Computed properties of La4Te3SeS3 (C2)

This crystal was derived from Y4Te3S4 (C2/m; itself a constructed crystal) by replacing 25% of the S by Se in an ordered pattern, then replacing Y by La.

The geometry is from r2SCAN (our DFT code, 500 eV cutoff) under symmetry constraints. Single-point runs followed with the hybrid HSE06 (VASP). Values from PBEsol (our DFT code) follow a separate relaxation.

Computing times, on virtual CPUs of a shared AMD EPYC server
Method | k-points | One run
r2SCAN (our DFT code) | 4×4×4 | 2.3 min on 1 CPU
PBEsol (our DFT code) | 4×4×4 | 84 s on 1 CPU
r2SCAN+SOC (our DFT code) | 4×4×4 | 3.6 min on 4 CPUs
DD-r2SCANH (VASP) | 2×2×2 | not given
HSE06 (VASP) | 3×3×3 | not given
One run is the wall time to compute the 11-atom cell from scratch, at fixed geometry with those k-points, plus any analysis of its bands, orbitals and charges, which differs between methods. One run of DD-r2SCANH (VASP) leaves out the run for its permittivity. Semilocal runs correct the energies, forces and stresses of HSE06 (VASP) for a coarse k-mesh, and a single run's time leaves them out.

Spin-orbit coupling is left out of the properties listed below, though the crystal holds Te. The formation energy's elemental references include the S8 molecule. The HSE06 k-mesh is coarse, which can put its gap about 0.05 eV off.

Property | Method and value
Band gap (eV) | r2SCAN gives 2.03, HSE06 gives 2.48, PBEsol gives 1.60
Formation energy (eV/atom) | r2SCAN gives −2.098, PBEsol gives −1.793
Volume per atom (Å³) | r2SCAN gives 33.25, PBEsol gives 31.68
Harmonic-mean electron mass (m_e) | r2SCAN gives 0.569, PBEsol gives 0.483

In r2SCAN the gap is indirect; the conduction edge is mainly Te p and La d. LDA in the program GPAW has no result, as it didn't converge within the allowed steps.

At 0 K, r2SCAN finds a vibration that is very soft or unstable.

{"space_group": "C2 (No. 5)", "abc_angstrom": [7.126, 14.669, 7.142], "angles": [90, 101.55, 90], "sites": [["Se", "2a", 0, 0.2838, 0], ["S", "2a", 0, 0.7223, 0], ["S", "2b", 0, 0.2179, 0.5], ["S", "2b", 0, 0.7793, 0.5], ["La", "4c", 0.2501, 0.3408, 0.7401], ["La", "4c", 0.2582, 0.1575, 0.2545], ["Te", "2a", 0, 0, 0], ["Te", "4c", 0.1262, 0.5001, 0.3737]]}